Relaxed structures from a DFT study of Si substituting for Co at the coincidence interface of B20 CoSi(001) with Ta-terminated WC-type TaN(0001)

They can include metastable forms and reference structures, such as a clean host or a free molecule. Learned potentials proposed many of the starting structures, and made any amorphous part.

A periodic cell (Co79N63Si81Ta84), relaxed in r2SCAN with the first 74 atoms held:
307
Lattice="8.7644 0 0 -4.3822 17.5288 0 -0.3116 -1.0505 22.454" pbc="T T T"
Co 3.882 3.992 0.503
Co -0.502 4.121 0.508
Co 3.947 8.681 0.545
Co -0.561 8.758 0.528
Si 7.466 1.862 0.631
Si 3.067 6.29 0.577
Si -1.336 6.476 0.585
Si 2.982 1.716 0.663
Si 3.086 10.933 0.671
Si -1.466 11.014 0.71
Co -0.606 13.179 0.732
Co -0.593 17.106 0.742
Co 4.016 17.264 0.721
Co 4.055 13.082 0.756
Si 3.081 15.164 0.82
Si 1.692 13.062 0.906
Si -1.637 15.138 0.925
Si 1.684 17.248 0.906
Si 1.688 8.6 0.998
Si 1.69 4.043 1.128
Si 6.053 4.155 1.085
Co 0.833 6.434 1.306
Co 5.19 6.435 1.349
Si 6.054 8.641 1.275
Co 0.816 10.894 1.315
Co 5.2 1.917 1.366
Co 0.803 1.946 1.489
Co 0.853 15.151 1.524
Si -2.711 17.23 1.525
Co 5.17 10.843 1.577
Si -2.705 12.961 1.594
Co -3.662 15.147 1.78
N -0.018 4.941 19.437
N -0.019 -0.039 19.543
N 2.909 -0.026 19.532
N 5.828 0.007 19.532
N 7.292 2.448 19.5
N 1.429 2.474 19.473
N 4.379 2.505 19.486
N 2.913 4.954 19.464
N 5.825 4.983 19.461
N -1.473 7.415 19.494
N 1.437 7.44 19.463
N 4.38 7.473 19.518
N 0.001 9.927 19.483
N 2.921 9.933 19.542
N -2.922 9.959 19.544
N -1.463 12.439 19.6
N 1.44 12.474 19.552
N 4.381 12.469 19.633
N -2.93 14.991 19.624
N 0.008 15.025 19.561
N 2.909 14.967 19.618
Ta -1.467 4.138 20.834
Ta 2.89 1.722 20.862
Ta 2.886 6.648 20.875
Ta -1.422 9.074 20.869
Ta 4.372 -0.806 21.004
Ta 7.263 -0.847 20.96
Ta 0.023 1.628 21.005
Ta 5.803 1.726 21.044
Ta 1.437 4.118 21.017
Ta 4.364 4.226 20.956
Ta 0.008 6.552 20.969
Ta 5.821 6.644 21.05
Ta 1.441 9.048 21.025
Ta 4.381 9.159 21.033
Ta 0.008 11.543 21.02
Ta 2.894 11.606 20.99
Ta -1.439 14.159 20.99
Ta 1.46 -0.855 21.132
Ta 1.414 14.095 21.057
Ta -2.907 11.592 21.153
Ta 4.412 14.145 21.185
Co -1.398 5.433 2.614
Co 2.998 5.394 2.645
Co 7.344 0.988 2.717
Si 3.89 3.237 2.725
Si -0.526 3.278 2.724
Si -0.49 7.718 2.713
Si 3.858 7.695 2.723
Co 2.95 9.825 2.704
Co -1.384 9.877 2.744
Co 3.032 1.005 2.807
Si -0.465 12.085 2.865
Si 3.825 12.064 2.911
Co 2.946 14.145 2.872
Si -0.479 16.378 2.925
Si 3.797 16.429 2.944
Co -1.377 14.193 2.97
Si 0.855 5.474 3.457
Si 5.243 5.473 3.474
Si 0.843 9.873 3.531
Si 5.255 1.043 3.559
Si 0.844 1.069 3.613
Co 1.747 3.214 3.588
Co 6.116 3.216 3.558
Co 1.728 7.627 3.59
Co 6.123 7.632 3.58
Si 5.231 9.858 3.625
Si 0.857 14.192 3.689
Co -2.645 11.983 3.779
Co 1.715 11.971 3.775
Si -3.551 14.206 3.806
Co -2.641 16.344 3.801
Co 1.721 16.326 3.774
Co 3.942 4.142 4.835
Co -0.459 4.157 4.826
Si 7.432 1.911 4.914
Si -1.331 6.296 4.883
Si 3.045 6.286 4.874
Co -0.47 8.538 4.889
Co 3.917 8.521 4.899
Si 3.055 1.899 4.952
Si 3.035 10.643 5.04
Co -0.435 17.281 5.001
Co 3.93 17.285 4.992
Si -1.326 10.658 5.051
Co -0.455 12.881 5.074
Co 3.901 12.871 5.075
Si -1.329 15.029 5.13
Si 3.041 15.028 5.122
Si 1.663 4.095 5.689
Si 6.082 4.088 5.692
Co 0.786 6.333 5.75
Co 5.197 6.343 5.745
Co 5.228 1.942 5.789
Co 0.795 1.951 5.787
Si 1.664 8.468 5.754
Si 6.072 8.469 5.779
Co 0.792 10.685 5.917
Co 5.177 10.695 5.924
Si -2.71 12.825 5.937
Si 1.682 12.816 5.932
Si -2.709 17.234 5.854
Si 1.685 17.203 5.854
Co 0.827 15.048 5.958
Co -3.584 15.08 5.98
Co 7.412 1.026 7.017
Si 3.889 3.253 7.028
Co -1.377 5.386 7.003
Co 2.984 5.394 6.983
Co 3.024 1.016 7.075
Si 3.873 7.623 7.127
Si -0.509 3.248 7.166
Si -0.528 7.607 7.189
Co -1.395 9.745 7.181
Co 2.969 9.745 7.154
Si -0.478 16.39 7.198
Si -0.515 11.981 7.319
Si 3.861 11.985 7.332
Co -1.395 14.14 7.255
Co 3.001 14.154 7.271
Si 3.911 16.467 7.307
Si 5.277 5.454 7.84
Si 5.345 1.104 7.942
Co 1.722 3.187 7.883
Si 0.815 5.398 7.869
Si 0.808 1.036 7.951
Co 6.168 3.204 7.962
Co 6.133 7.536 8.042
Co 1.69 7.553 7.957
Si 0.828 9.766 8.041
Si 5.249 9.799 8.036
Si -3.549 14.238 8.12
Si 0.858 14.204 8.1
Co -2.619 16.396 8.083
Co 1.812 16.358 8.136
Co -2.65 11.941 8.184
Co 1.72 11.906 8.154
Co 3.968 4.144 9.065
Co 4.031 -0.209 9.207
Si 3.069 1.943 9.245
Co -0.533 4.2 9.348
Si 3.012 6.222 9.265
Co 3.905 8.484 9.268
Co -0.491 8.454 9.422
Co -0.469 12.914 9.469
Co 3.901 12.898 9.508
Si -1.325 15.09 9.51
Si 3.022 10.56 9.663
Si -1.346 10.654 9.715
Si 2.99 14.98 9.741
Si 1.92 4.107 9.921
Si -1.373 6.291 9.874
Si 5.972 4.242 10.035
Co 0.887 1.934 10.074
Co 5.091 2.053 10.088
Co 0.918 6.15 10.067
Co 5.032 6.301 10.076
Si 1.756 8.268 10.117
Si 2.125 -0.114 10.183
Si 6.016 -0.117 10.197
Si 7.383 2.291 10.161
Si 5.991 8.386 10.165
Si 1.649 12.773 10.245
Si -2.703 12.944 10.24
Si 8.518 -0.102 10.307
Co 0.832 10.501 10.298
Co 5.209 10.624 10.295
Co 0.799 15.187 10.264
Co -3.569 15.342 10.263
Ta 4.326 4.16 12.111
Ta 2.896 6.671 12.146
Ta 2.877 1.632 12.182
Ta 4.336 9.165 12.248
Ta -1.449 9.266 12.226
Ta -1.478 14.203 12.231
Ta 5.833 1.62 12.347
Ta 7.303 4.115 12.279
Ta 1.398 4.165 12.293
Ta -0.026 6.703 12.271
Ta 5.861 6.681 12.304
Ta 2.931 11.657 12.259
Ta -0.006 11.777 12.305
Ta 4.339 14.106 12.326
Ta -0.046 16.708 12.267
Ta -0.034 1.596 12.392
Ta 1.463 9.253 12.398
Ta -2.954 11.691 12.446
Ta 1.453 14.188 12.41
Ta 2.87 16.592 12.361
Ta -3 16.654 12.456
N 1.439 2.453 13.742
N 4.352 2.474 13.688
N -0.04 5.025 13.743
N 2.899 4.995 13.666
N 5.819 4.976 13.687
N -1.476 7.538 13.736
N 1.445 7.502 13.731
N 4.373 7.493 13.721
N 5.804 -0.06 13.791
N 2.891 -0.03 13.771
N 7.284 2.481 13.787
N -0.026 10.04 13.772
N 2.927 10.006 13.787
N 5.826 9.987 13.766
N -1.475 12.526 13.809
N 1.441 12.487 13.808
N 4.371 12.484 13.848
N -2.952 14.963 13.8
N -0.032 15.016 13.777
N -0.046 -0.051 13.853
N 2.912 14.964 13.859
Ta 4.359 4.147 15.115
Ta 2.907 6.654 15.13
Ta -0.024 1.637 15.225
Ta 2.9 1.64 15.161
Ta 5.815 1.636 15.196
Ta 1.44 4.149 15.151
Ta 7.28 4.151 15.164
Ta -0.018 6.666 15.161
Ta 5.825 6.655 15.16
Ta -1.475 9.164 15.181
Ta 1.448 9.16 15.207
Ta 4.372 9.154 15.191
Ta -0.016 11.668 15.227
Ta 2.909 11.659 15.232
Ta -1.479 14.164 15.229
Ta -0.027 16.662 15.212
Ta -2.933 11.66 15.261
Ta 1.441 14.155 15.258
Ta 4.366 14.152 15.267
Ta -2.943 16.654 15.258
Ta 2.896 16.653 15.25
N 1.445 2.476 16.618
N 4.36 2.478 16.604
N 7.278 2.466 16.63
N -0.013 4.976 16.597
N 2.906 4.975 16.58
N 5.817 4.979 16.591
N -1.479 7.477 16.612
N 1.449 7.477 16.608
N 4.368 7.48 16.611
N -0.012 9.984 16.645
N -0.018 -0.044 16.685
N 2.902 -0.036 16.657
N 5.819 -0.034 16.664
N 2.915 9.983 16.657
N 5.828 9.982 16.661
N -1.475 12.491 16.694
N 1.449 12.484 16.687
N 4.37 12.486 16.711
N -2.938 14.982 16.711
N -0.02 14.991 16.686
N 2.91 14.98 16.71
Ta -1.482 4.136 18.03
Ta 1.446 4.139 18.049
Ta 4.366 4.145 18.036
Ta -0.014 6.631 18.047
Ta 2.91 6.635 18.034
Ta -0.019 1.629 18.089
Ta 2.905 1.638 18.052
Ta 5.823 1.639 18.087
Ta 5.825 6.64 18.064
Ta -1.474 9.133 18.066
Ta 1.454 9.136 18.087
Ta 4.375 9.141 18.101
Ta -0.01 11.641 18.118
Ta 2.914 11.641 18.131
Ta -1.47 14.15 18.147
Ta 1.448 14.15 18.147
Ta -0.015 16.667 18.113
Ta 2.904 16.655 18.126
Ta -2.931 11.644 18.163
Ta 4.372 14.146 18.189
Ta -2.937 16.655 18.15

A periodic cell (Co79N63Si81Ta84), relaxed in r2SCAN with the first 74 atoms held:
307
Lattice="8.7644 0 0 -4.3822 17.5288 0 -0.3116 -1.0505 22.454" pbc="T T T"
Co 3.882 3.992 0.503
Co -0.502 4.121 0.508
Co 3.947 8.681 0.545
Co -0.561 8.758 0.528
Si 7.466 1.862 0.631
Si 3.067 6.29 0.577
Si -1.336 6.476 0.585
Si 2.982 1.716 0.663
Si 3.086 10.933 0.671
Si -1.466 11.014 0.71
Co -0.606 13.179 0.732
Co -0.593 17.106 0.742
Co 4.016 17.264 0.721
Co 4.055 13.082 0.756
Si 3.081 15.164 0.82
Si 1.692 13.062 0.906
Si -1.637 15.138 0.925
Si 1.684 17.248 0.906
Si 1.688 8.6 0.998
Si 1.69 4.043 1.128
Si 6.053 4.155 1.085
Co 0.833 6.434 1.306
Co 5.19 6.435 1.349
Si 6.054 8.641 1.275
Co 0.816 10.894 1.315
Co 5.2 1.917 1.366
Co 0.803 1.946 1.489
Co 0.853 15.151 1.524
Si -2.711 17.23 1.525
Co 5.17 10.843 1.577
Si -2.705 12.961 1.594
Co -3.662 15.147 1.78
N -0.018 4.941 19.437
N -0.019 -0.039 19.543
N 2.909 -0.026 19.532
N 5.828 0.007 19.532
N 7.292 2.448 19.5
N 1.429 2.474 19.473
N 4.379 2.505 19.486
N 2.913 4.954 19.464
N 5.825 4.983 19.461
N -1.473 7.415 19.494
N 1.437 7.44 19.463
N 4.38 7.473 19.518
N 0.001 9.927 19.483
N 2.921 9.933 19.542
N -2.922 9.959 19.544
N -1.463 12.439 19.6
N 1.44 12.474 19.552
N 4.381 12.469 19.633
N -2.93 14.991 19.624
N 0.008 15.025 19.561
N 2.909 14.967 19.618
Ta -1.467 4.138 20.834
Ta 2.89 1.722 20.862
Ta 2.886 6.648 20.875
Ta -1.422 9.074 20.869
Ta 4.372 -0.806 21.004
Ta 7.263 -0.847 20.96
Ta 0.023 1.628 21.005
Ta 5.803 1.726 21.044
Ta 1.437 4.118 21.017
Ta 4.364 4.226 20.956
Ta 0.008 6.552 20.969
Ta 5.821 6.644 21.05
Ta 1.441 9.048 21.025
Ta 4.381 9.159 21.033
Ta 0.008 11.543 21.02
Ta 2.894 11.606 20.99
Ta -1.439 14.159 20.99
Ta 1.46 -0.855 21.132
Ta 1.414 14.095 21.057
Ta -2.907 11.592 21.153
Ta 4.412 14.145 21.185
Co -1.413 5.439 2.614
Co 2.982 5.398 2.648
Co 7.342 0.99 2.731
Si 3.884 3.235 2.715
Si -0.551 3.27 2.712
Si -0.503 7.736 2.705
Si 3.847 7.705 2.717
Co 2.942 9.841 2.706
Co -1.394 9.892 2.747
Co 3.021 1.003 2.822
Si -0.472 12.101 2.869
Si 3.819 12.078 2.913
Co 2.938 14.161 2.885
Si -0.486 16.386 2.945
Co -1.389 14.208 2.982
Si 3.796 16.434 2.968
Si 0.822 5.492 3.427
Si 5.221 5.483 3.468
Si 0.833 9.896 3.53
Si 5.242 1.039 3.57
Si 0.833 1.067 3.634
Co 1.731 3.193 3.556
Co 6.098 3.215 3.558
Co 1.714 7.647 3.576
Co 6.103 7.649 3.575
Si 5.217 9.877 3.628
Si 0.845 14.216 3.707
Co -2.659 12.004 3.786
Co 1.703 11.996 3.782
Si -3.56 14.228 3.822
Co 1.711 16.345 3.805
Co -2.657 16.367 3.828
Co 3.907 4.149 4.83
Co -0.507 4.151 4.81
Si 7.411 1.899 4.939
Si -1.349 6.325 4.855
Si 3.023 6.309 4.877
Co 3.893 8.538 4.897
Co -0.488 8.559 4.884
Co 8.309 -0.21 5.043
Si 3.04 1.917 4.965
Si -1.34 10.685 5.05
Si 3.02 10.668 5.042
Co 3.909 -0.227 5.053
Co -0.475 12.907 5.085
Co 3.89 12.896 5.084
Si 3.02 15.041 5.144
Si -1.348 15.053 5.158
Si 1.638 4.184 5.518
Si 6.041 4.122 5.658
Co 0.782 6.358 5.717
Co 5.145 6.362 5.745
Si 1.65 8.502 5.741
Co 5.227 1.928 5.787
Si 6.049 8.496 5.77
Si 1.661 -0.274 5.908
Co 0.793 2.055 5.949
Co 0.775 10.713 5.916
Co 5.157 10.722 5.924
Si 1.658 12.845 5.941
Si 1.666 17.222 5.894
Si -2.722 12.85 5.953
Co -3.607 15.11 6.02
Co 0.793 15.089 5.999
Si 3.99 3.272 7.023
Co 2.846 5.272 7.024
Co -1.433 5.458 6.958
Co 7.362 1.042 7.113
Co 2.939 1.145 7.148
Si -0.695 3.312 7.059
Si 3.854 7.662 7.118
Si -0.56 7.67 7.152
Co -1.417 9.784 7.173
Co 2.951 9.778 7.157
Si -0.534 12.014 7.332
Si 3.842 12.013 7.346
Co -1.425 14.177 7.292
Co 2.963 14.171 7.286
Si -0.53 16.429 7.275
Si 3.835 16.42 7.369
Si 5.267 5.514 7.843
Si 1.658 3.224 7.862
Si 0.685 5.571 7.881
Co 1.677 7.594 7.942
Si 0.71 0.989 8.039
Si 5.262 1.117 7.984
Co 6.105 3.22 7.974
Co 6.11 7.584 8.026
Si 0.804 9.798 8.041
Si 5.229 9.83 8.036
Si 0.838 14.233 8.142
Co -2.68 16.427 8.142
Co 1.699 11.932 8.166
Co -2.666 11.962 8.198
Si -3.575 14.243 8.156
Co 1.748 16.39 8.19
Co 3.998 4.185 9.048
Co -0.55 4.21 9.216
Si 3.021 6.28 9.222
Co 3.923 -0.139 9.311
Si 3.111 1.977 9.335
Co 3.89 8.503 9.268
Co -0.511 8.471 9.413
Co -0.499 12.945 9.487
Co 3.856 12.937 9.524
Si -1.362 15.163 9.606
Co 8.265 -0.115 9.66
Si 3.004 10.581 9.661
Si -1.361 10.683 9.745
Si -1.365 6.303 9.936
Si 3.002 15.1 9.873
Si 7.428 2.144 9.993
Co 0.991 2.285 9.986
Si 6.017 4.263 10.022
Co 5.096 2.146 10.125
Si 2.158 4.237 10.138
Co 0.93 6.125 10.078
Co 5.038 6.329 10.069
Si 1.734 8.271 10.119
Si 5.999 -0.054 10.213
Si 1.785 0.039 10.167
Si 5.985 8.407 10.159
Co 0.818 10.499 10.301
Co 5.189 10.639 10.297
Si 1.623 12.789 10.253
Si -2.737 12.972 10.252
Co -3.513 15.246 10.33
Co 0.745 15.197 10.312
Ta 4.35 4.159 12.117
Ta 2.902 6.659 12.136
Ta 2.9 1.604 12.154
Ta 7.329 4.083 12.235
Ta -1.438 9.251 12.229
Ta -1.455 14.176 12.247
Ta -0.007 1.543 12.269
Ta 5.858 1.601 12.335
Ta -0.019 6.7 12.281
Ta 5.873 6.669 12.301
Ta 4.341 9.153 12.252
Ta 2.933 11.644 12.258
Ta 0.003 11.758 12.314
Ta 4.359 14.082 12.334
Ta 2.927 16.577 12.292
Ta -0.01 16.685 12.28
Ta 1.396 4.138 12.363
Ta 1.473 9.244 12.402
Ta -2.934 11.666 12.448
Ta 1.485 14.178 12.418
Ta -2.971 16.605 12.428
N 1.45 2.424 13.716
N 4.367 2.463 13.674
N 7.313 2.457 13.747
N -0.04 5.016 13.746
N 2.914 4.982 13.672
N 5.834 4.958 13.673
N -1.466 7.525 13.738
N 1.455 7.49 13.735
N 4.38 7.483 13.72
N -0.017 -0.077 13.815
N 5.829 -0.074 13.771
N 2.905 -0.046 13.76
N -0.017 10.029 13.778
N 2.938 9.996 13.79
N 5.835 9.972 13.772
N -1.463 12.511 13.819
N 1.454 12.478 13.813
N -2.93 14.942 13.808
N -0.013 14.999 13.781
N 2.934 14.962 13.841
N 4.386 12.467 13.853
Ta 2.912 1.627 15.147
Ta 4.37 4.133 15.111
Ta 7.29 4.134 15.148
Ta 2.916 6.643 15.131
Ta -0.011 1.621 15.186
Ta 5.831 1.624 15.181
Ta 1.448 4.134 15.157
Ta 5.833 6.642 15.157
Ta -0.011 6.654 15.165
Ta 1.456 9.15 15.21
Ta 4.379 9.142 15.193
Ta -1.467 9.153 15.184
Ta -0.006 11.659 15.231
Ta 2.919 11.65 15.234
Ta -1.465 14.153 15.235
Ta -2.929 16.643 15.244
Ta 2.912 16.645 15.226
Ta -0.011 16.654 15.207
Ta -2.923 11.649 15.265
Ta 1.455 14.148 15.258
Ta 4.378 14.142 15.266
N 2.911 -0.042 16.649
N 1.449 2.462 16.607
N 4.37 2.468 16.596
N 7.291 2.456 16.614
N -0.01 4.966 16.595
N 2.913 4.966 16.58
N 5.825 4.968 16.585
N -1.474 7.468 16.612
N 1.455 7.468 16.61
N 4.374 7.47 16.611
N -0.006 9.977 16.648
N -0.01 -0.049 16.668
N 5.832 -0.041 16.654
N 2.921 9.976 16.659
N 5.833 9.973 16.663
N -1.468 12.484 16.698
N 1.457 12.479 16.689
N 4.377 12.479 16.713
N -2.929 14.977 16.708
N -0.01 14.986 16.685
N 2.919 14.977 16.704
Ta 2.909 1.633 18.047
Ta -1.478 4.129 18.024
Ta 1.449 4.132 18.047
Ta 4.37 4.139 18.033
Ta -0.011 6.625 18.047
Ta 2.913 6.63 18.034
Ta -0.015 1.624 18.078
Ta 5.828 1.635 18.079
Ta 5.828 6.634 18.063
Ta -1.471 9.128 18.067
Ta 1.457 9.131 18.088
Ta 4.378 9.136 18.101
Ta -0.006 11.638 18.12
Ta 2.918 11.638 18.132
Ta -1.466 14.148 18.148
Ta 1.453 14.149 18.146
Ta -2.933 16.653 18.144
Ta -0.01 16.665 18.109
Ta 2.91 16.653 18.118
Ta -2.928 11.641 18.164
Ta 4.376 14.144 18.188

A periodic cell (Co79N63Si81Ta84), relaxed in r2SCAN with the first 74 atoms held:
307
Lattice="8.7644 0 0 -4.3822 17.5288 0 -0.3116 -1.0505 22.454" pbc="T T T"
Co 3.882 3.992 0.503
Co -0.502 4.121 0.508
Co 3.947 8.681 0.545
Co -0.561 8.758 0.528
Si 7.466 1.862 0.631
Si 3.067 6.29 0.577
Si -1.336 6.476 0.585
Si 2.982 1.716 0.663
Si 3.086 10.933 0.671
Si -1.466 11.014 0.71
Co -0.606 13.179 0.732
Co -0.593 17.106 0.742
Co 4.016 17.264 0.721
Co 4.055 13.082 0.756
Si 3.081 15.164 0.82
Si 1.692 13.062 0.906
Si -1.637 15.138 0.925
Si 1.684 17.248 0.906
Si 1.688 8.6 0.998
Si 1.69 4.043 1.128
Si 6.053 4.155 1.085
Co 0.833 6.434 1.306
Co 5.19 6.435 1.349
Si 6.054 8.641 1.275
Co 0.816 10.894 1.315
Co 5.2 1.917 1.366
Co 0.803 1.946 1.489
Co 0.853 15.151 1.524
Si -2.711 17.23 1.525
Co 5.17 10.843 1.577
Si -2.705 12.961 1.594
Co -3.662 15.147 1.78
N -0.018 4.941 19.437
N -0.019 -0.039 19.543
N 2.909 -0.026 19.532
N 5.828 0.007 19.532
N 7.292 2.448 19.5
N 1.429 2.474 19.473
N 4.379 2.505 19.486
N 2.913 4.954 19.464
N 5.825 4.983 19.461
N -1.473 7.415 19.494
N 1.437 7.44 19.463
N 4.38 7.473 19.518
N 0.001 9.927 19.483
N 2.921 9.933 19.542
N -2.922 9.959 19.544
N -1.463 12.439 19.6
N 1.44 12.474 19.552
N 4.381 12.469 19.633
N -2.93 14.991 19.624
N 0.008 15.025 19.561
N 2.909 14.967 19.618
Ta -1.467 4.138 20.834
Ta 2.89 1.722 20.862
Ta 2.886 6.648 20.875
Ta -1.422 9.074 20.869
Ta 4.372 -0.806 21.004
Ta 7.263 -0.847 20.96
Ta 0.023 1.628 21.005
Ta 5.803 1.726 21.044
Ta 1.437 4.118 21.017
Ta 4.364 4.226 20.956
Ta 0.008 6.552 20.969
Ta 5.821 6.644 21.05
Ta 1.441 9.048 21.025
Ta 4.381 9.159 21.033
Ta 0.008 11.543 21.02
Ta 2.894 11.606 20.99
Ta -1.439 14.159 20.99
Ta 1.46 -0.855 21.132
Ta 1.414 14.095 21.057
Ta -2.907 11.592 21.153
Ta 4.412 14.145 21.185
Co -1.398 5.434 2.617
Co 2.996 5.396 2.648
Co 7.344 1 2.736
Si 3.887 3.242 2.734
Si -0.531 3.278 2.735
Si -0.489 7.729 2.706
Si 3.859 7.705 2.715
Co 2.95 9.842 2.703
Co -1.382 9.892 2.741
Co 3.025 1.014 2.821
Si -0.463 12.107 2.863
Si 3.828 12.085 2.908
Co 2.944 14.167 2.883
Si -0.478 16.396 2.942
Co -1.381 14.212 2.977
Si 3.801 16.444 2.966
Si 0.853 5.482 3.46
Si 5.241 5.48 3.475
Si 0.844 9.9 3.524
Si 0.834 1.085 3.635
Si 5.249 1.06 3.581
Co 1.738 3.223 3.607
Co 6.113 3.22 3.583
Co 1.728 7.644 3.579
Co 6.125 7.648 3.571
Si 5.236 9.882 3.62
Si 0.854 14.229 3.704
Co -2.646 12.012 3.78
Co 1.713 12.007 3.772
Si -3.55 14.236 3.817
Co -2.65 16.375 3.821
Co 1.718 16.359 3.806
Co -0.465 4.169 4.846
Co 3.931 4.16 4.851
Si -1.327 6.317 4.871
Si 3.044 6.308 4.864
Co -0.468 8.563 4.874
Co 3.917 8.551 4.879
Co 3.933 -0.216 5.041
Co 8.295 -0.21 5.044
Si 3.05 1.924 4.972
Si 7.419 1.925 4.971
Si -1.32 10.692 5.036
Si 3.038 10.68 5.024
Co -0.46 12.918 5.075
Co 3.903 12.908 5.074
Si -1.333 15.065 5.15
Si 3.032 15.059 5.139
Si 1.655 4.128 5.71
Si 6.074 4.113 5.707
Co 0.789 6.361 5.743
Co 5.2 6.374 5.727
Si 1.667 8.511 5.728
Co 0.794 2.001 5.839
Co 5.214 1.965 5.825
Si 6.081 8.506 5.755
Si 1.666 -0.264 5.884
Si 6.066 -0.278 5.902
Co 0.793 10.73 5.897
Co 5.18 10.737 5.905
Si -2.703 12.867 5.942
Si 1.675 12.862 5.928
Co -3.593 15.119 6.009
Co 0.808 15.104 5.991
Co -1.37 5.436 6.997
Co 2.979 5.43 6.979
Co 2.987 1.085 7.133
Si 3.87 3.293 7.053
Si 3.893 7.696 7.072
Co 2.975 9.802 7.13
Co 7.394 1.075 7.15
Si -0.518 3.314 7.175
Si -0.522 7.659 7.169
Co -1.384 9.79 7.155
Si -0.512 12.029 7.318
Si 3.868 12.032 7.328
Co -1.399 14.191 7.285
Co 2.985 14.187 7.274
Si -0.508 16.44 7.268
Si 3.857 16.445 7.362
Si 5.3 5.514 7.821
Si 0.796 1.079 7.94
Si 0.811 5.476 7.893
Co 1.687 7.635 7.911
Si 5.272 1.145 7.985
Co 6.166 3.243 8.001
Co 6.148 7.591 8.018
Si 0.824 9.828 8.018
Si 5.275 9.859 8.008
Co 1.671 3.23 8.086
Co 1.722 11.96 8.147
Si 0.861 14.244 8.131
Si -3.553 14.255 8.14
Co -2.672 16.443 8.129
Co -2.639 11.98 8.186
Co 1.768 16.398 8.183
Co 4.024 4.225 9.059
Si 3.091 6.395 9.13
Co 3.949 8.556 9.222
Co 3.949 -0.138 9.311
Si 3.12 2.001 9.289
Co -0.475 4.213 9.385
Co -0.483 8.519 9.415
Co -0.473 12.95 9.482
Co 3.885 12.953 9.509
Co 8.343 -0.019 9.599
Si 3.047 10.635 9.617
Si -1.336 15.143 9.571
Si -1.332 10.704 9.748
Si 7.321 2.084 9.903
Si -1.35 6.355 9.857
Si 3.021 15.111 9.855
Si 6.03 4.299 10.044
Co 5.077 2.161 10.143
Si 2.178 4.486 10.073
Co 0.953 6.311 10.067
Co 5.051 6.367 10.064
Si 1.832 8.392 10.059
Si 6.011 8.434 10.15
Si 1.862 -0.111 10.175
Si 6.011 -0.082 10.213
Si 0.905 2.502 10.204
Si 1.653 12.805 10.246
Si -2.713 12.969 10.25
Co 0.864 10.53 10.278
Co 5.215 10.661 10.285
Co -3.499 15.234 10.311
Co 0.769 15.198 10.308
Ta 2.875 1.593 12.127
Ta 4.338 4.152 12.111
Ta 2.894 6.62 12.138
Ta 4.324 9.143 12.223
Ta -1.45 9.245 12.236
Ta -0.061 1.512 12.309
Ta 5.83 1.585 12.335
Ta 1.383 4.124 12.311
Ta 7.316 4.059 12.259
Ta -0.047 6.668 12.277
Ta 5.874 6.654 12.287
Ta 2.925 11.637 12.255
Ta 0.001 11.75 12.306
Ta 4.353 14.077 12.327
Ta -1.465 14.175 12.251
Ta 2.919 16.566 12.29
Ta -0.025 16.676 12.281
Ta 1.453 9.223 12.388
Ta -2.943 11.662 12.445
Ta 1.473 14.172 12.419
Ta -2.988 16.604 12.445
N 1.436 2.421 13.714
N 4.35 2.45 13.67
N 5.82 4.945 13.668
N -0.047 4.992 13.741
N 2.899 4.973 13.665
N -1.474 7.515 13.736
N 1.442 7.474 13.72
N 4.37 7.473 13.701
N -0.035 -0.086 13.829
N 2.893 -0.054 13.759
N 5.817 -0.088 13.774
N 7.292 2.44 13.764
N -0.023 10.023 13.773
N 2.923 9.983 13.773
N 5.826 9.964 13.765
N -1.469 12.505 13.814
N 1.447 12.469 13.809
N 4.377 12.461 13.85
N -2.941 14.935 13.809
N -0.023 14.992 13.785
N 2.922 14.955 13.84
Ta 2.901 1.621 15.145
Ta 4.36 4.124 15.107
Ta 2.907 6.635 15.123
Ta -0.02 1.615 15.195
Ta 5.82 1.614 15.184
Ta 1.441 4.125 15.15
Ta 7.28 4.126 15.152
Ta -0.018 6.644 15.16
Ta 5.823 6.635 15.151
Ta -1.475 9.146 15.181
Ta 1.448 9.141 15.201
Ta 4.371 9.135 15.182
Ta 2.912 11.642 15.229
Ta -0.013 11.652 15.228
Ta -1.472 14.146 15.235
Ta -2.938 16.636 15.25
Ta -0.021 16.647 15.208
Ta 2.901 16.637 15.231
Ta -2.931 11.643 15.261
Ta 1.447 14.141 15.258
Ta 4.37 14.136 15.266
N 1.444 2.458 16.607
N 4.362 2.464 16.595
N 7.284 2.451 16.619
N -0.014 4.96 16.593
N 2.906 4.961 16.575
N 5.818 4.964 16.583
N -1.48 7.463 16.608
N 1.449 7.463 16.604
N 4.369 7.466 16.604
N -0.01 9.971 16.644
N -0.017 -0.054 16.673
N 2.905 -0.046 16.651
N 5.825 -0.046 16.656
N 2.916 9.969 16.653
N 5.827 9.967 16.658
N -1.473 12.478 16.695
N 1.453 12.472 16.686
N 4.372 12.474 16.71
N -2.935 14.972 16.709
N -0.016 14.981 16.686
N 2.913 14.972 16.705
Ta 2.906 1.631 18.046
Ta -1.481 4.127 18.024
Ta 1.446 4.13 18.045
Ta 4.367 4.137 18.032
Ta -0.014 6.623 18.045
Ta 2.91 6.627 18.03
Ta -0.018 1.622 18.08
Ta 5.825 1.633 18.08
Ta 5.825 6.632 18.061
Ta -1.474 9.125 18.065
Ta 1.454 9.128 18.084
Ta 4.375 9.133 18.098
Ta -0.008 11.634 18.118
Ta 2.915 11.634 18.13
Ta -1.469 14.144 18.148
Ta 1.45 14.146 18.146
Ta -2.936 16.65 18.146
Ta 2.906 16.65 18.12
Ta -0.013 16.662 18.11
Ta -2.931 11.638 18.163
Ta 4.373 14.141 18.187
